Relaxed structures: Fm-3m RbF(100) on I4/mmm Rb2HgO2(001)

5 cells of RbF(100) on 5 of Rb2HgO2(001), with [03-1] along [2-10]; the film is strained by +3.4% and +3.4% in the plane and −1.1% along its normal. The learned potential PET-MAD placed the film on the substrate, for up to three pairs of terminations. DFT then relaxed up to 6 Å on each side of the interface, with the rest of the substrate held and the rest of the film rigid, and the same atoms of each slab alone.

The interface (35 F, 15 Hg, 30 O and 65 Rb atoms), relaxed in r2SCAN+rVV10:
145
Lattice="4.0872 8.1744 0 -8.1744 4.0872 0 0 0 51.84" pbc="T T F"
Rb -2.037 2.052 6.63
Rb -6.124 6.139 6.63
Rb -2.037 6.139 6.63
Rb 2.05 6.139 6.63
Rb -2.037 10.226 6.63
O -8.166 4.098 7.13
O -4.078 4.098 7.13
O 0.009 4.098 7.13
O -4.079 8.185 7.13
O 0.009 8.185 7.13
Hg 0.004 0.006 9.1
Hg -4.083 4.093 9.1
Hg 0.004 4.093 9.1
Hg -4.083 8.18 9.1
Hg 0.004 8.18 9.1
O 0 0 11.069
O -4.087 4.087 11.069
O 0 4.087 11.069
O -4.087 8.174 11.069
O 0 8.174 11.069
Rb -2.044 2.044 11.471
Rb -6.131 6.131 11.471
Rb -2.044 6.131 11.471
Rb 2.044 6.131 11.471
Rb -2.044 10.218 11.471
Rb 0 0 13.83
Rb -4.087 4.087 13.83
Rb 0 4.087 13.83
Rb -4.087 8.174 13.83
Rb 0 8.174 13.83
O -2.044 2.044 14.232
O -6.131 6.131 14.232
O -2.044 6.131 14.232
O 2.044 6.131 14.232
O -2.044 10.218 14.232
Hg -2.044 2.044 16.216
Hg -6.131 6.131 16.216
Hg -2.044 6.131 16.216
Hg 2.044 6.131 16.216
Hg -2.044 10.218 16.216
O -2.044 2.044 18.2
O -6.131 6.131 18.2
O -2.044 6.131 18.2
O 2.044 6.131 18.2
O -2.044 10.218 18.2
Rb 0 0 18.602
Rb -4.087 4.087 18.602
Rb 0 4.087 18.602
Rb -4.087 8.174 18.602
Rb 0 8.174 18.602
Rb -2.044 2.044 20.961
Rb -6.131 6.131 20.961
Rb -2.044 6.131 20.961
Rb 2.044 6.131 20.961
Rb -2.044 10.218 20.961
O 0 0 21.343
O -4.094 4.079 21.39
O 0.009 4.081 21.389
O -4.096 8.181 21.389
O 0.006 8.183 21.39
Hg 4.084 8.173 23.317
Hg -4.134 4.05 23.355
Hg 0.033 4.042 23.354
Hg -4.126 8.216 23.354
Hg 0.04 8.208 23.354
O 0.019 4.049 25.325
O -4.13 4.058 25.327
O -4.119 8.206 25.325
O 0.029 8.197 25.326
O 4.08 8.171 25.276
Rb -2.049 6.127 25.387
Rb -2.03 2.143 25.751
Rb -6.035 6.11 25.751
Rb 1.935 6.147 25.751
Rb -2.068 10.112 25.752
Rb 0.331 2.938 28.514
Rb -5.243 3.75 28.511
Rb 1.144 8.513 28.514
Rb -4.433 9.327 28.515
F -2.43 3.231 28.57
F 0.85 5.752 28.571
F -4.952 6.511 28.571
F -1.671 9.033 28.571
Rb -2.051 6.135 28.699
F 4.078 8.176 28.674
F 0.391 2.895 31.299
Rb -2.455 3.228 31.318
F -5.286 3.69 31.298
Rb 0.853 5.726 31.318
F -2.05 6.132 31.334
Rb -4.953 6.536 31.318
Rb 4.081 8.175 31.307
F 1.186 8.572 31.299
Rb -1.645 9.035 31.318
F -4.491 9.367 31.299
Rb 0.402 2.861 34.077
F -2.459 3.269 34.077
Rb -5.32 3.678 34.077
F 0.811 5.722 34.077
Rb -2.05 6.13 34.077
F -4.911 6.539 34.077
F 4.081 8.174 34.077
Rb 1.22 8.583 34.077
F -1.641 8.992 34.077
Rb -4.502 9.4 34.077
F 0.402 2.861 36.84
Rb -2.459 3.269 36.84
F -5.32 3.678 36.84
Rb 0.811 5.722 36.84
F -2.05 6.13 36.84
Rb -4.911 6.539 36.84
Rb 4.081 8.174 36.84
F 1.22 8.583 36.84
Rb -1.641 8.992 36.84
F -4.502 9.4 36.84
Rb 0.402 2.861 39.602
F -2.459 3.269 39.602
Rb -5.32 3.678 39.602
F 0.811 5.722 39.602
Rb -2.05 6.13 39.602
F -4.911 6.539 39.602
F 4.081 8.174 39.602
Rb 1.22 8.583 39.602
F -1.641 8.992 39.602
Rb -4.502 9.4 39.602
Rb 0.004 0.009 42.365
F 0.396 2.862 42.394
Rb -2.448 3.279 42.365
F -5.326 3.679 42.394
Rb 0.822 5.731 42.365
F -2.056 6.131 42.394
Rb -4.9 6.548 42.365
F 1.214 8.584 42.394
Rb -1.63 9.001 42.365
F -4.508 9.401 42.394
Rb 0.402 2.861 45.131
F -2.46 3.267 45.086
Rb -5.32 3.679 45.131
F 0.809 5.72 45.086
Rb -2.05 6.131 45.131
F -4.913 6.537 45.086
F 4.079 8.172 45.086
Rb 1.22 8.583 45.131
F -1.643 8.99 45.086
Rb -4.503 9.401 45.131

The strained slab of Fm-3m RbF(100) alone (35 F and 35 Rb atoms), relaxed in r2SCAN+rVV10:
70
Lattice="4.0872 8.1744 0 -8.1744 4.0872 0 0 0 30.24" pbc="T T F"
Rb 0.407 2.854 6.827
Rb -5.315 3.671 6.827
Rb -2.046 6.124 6.827
Rb 1.224 8.576 6.827
Rb -4.498 9.393 6.827
F -2.455 3.262 6.875
F 0.814 5.715 6.875
F -4.908 6.532 6.875
F 4.084 8.167 6.875
F -1.638 8.984 6.875
F 0.405 2.855 9.569
Rb -2.454 3.263 9.599
F -5.317 3.672 9.569
Rb 0.816 5.715 9.599
F -2.047 6.124 9.569
Rb -4.906 6.532 9.599
F 1.222 8.577 9.569
Rb -1.636 8.985 9.599
F -4.5 9.394 9.569
Rb -4.088 12.255 9.599
Rb 0.408 2.853 12.359
F -2.453 3.262 12.359
Rb -5.314 3.671 12.359
F 0.817 5.714 12.359
Rb -2.044 6.123 12.359
F -4.905 6.532 12.359
Rb 1.225 8.575 12.359
F -1.636 8.984 12.359
Rb -4.497 9.393 12.359
F -4.088 12.254 12.359
F 0.408 2.853 15.122
Rb -2.453 3.262 15.122
F -5.314 3.671 15.122
Rb 0.817 5.714 15.122
F -2.044 6.123 15.122
Rb -4.905 6.532 15.122
F 1.225 8.575 15.122
Rb -1.636 8.984 15.122
F -4.497 9.393 15.122
Rb -4.088 12.254 15.122
Rb 0.408 2.853 17.884
F -2.453 3.262 17.884
Rb -5.314 3.671 17.884
F 0.817 5.714 17.884
Rb -2.044 6.123 17.884
F -4.905 6.532 17.884
Rb 1.225 8.575 17.884
F -1.636 8.984 17.884
Rb -4.497 9.393 17.884
F -4.088 12.254 17.884
Rb -2.442 3.271 20.647
Rb -8.164 4.088 20.647
Rb 0.827 5.723 20.647
Rb -4.895 6.541 20.647
Rb -1.625 8.993 20.647
F 0.402 2.854 20.676
F -5.32 3.671 20.676
F -2.05 6.124 20.676
F 1.22 8.576 20.676
F -4.503 9.393 20.676
Rb 0.408 2.854 23.413
F -2.455 3.26 23.368
Rb -5.314 3.671 23.413
F 0.815 5.712 23.368
Rb -2.045 6.123 23.413
F -4.907 6.53 23.368
Rb 1.225 8.576 23.413
F -1.637 8.982 23.368
Rb -4.497 9.393 23.413
F -4.09 12.252 23.368
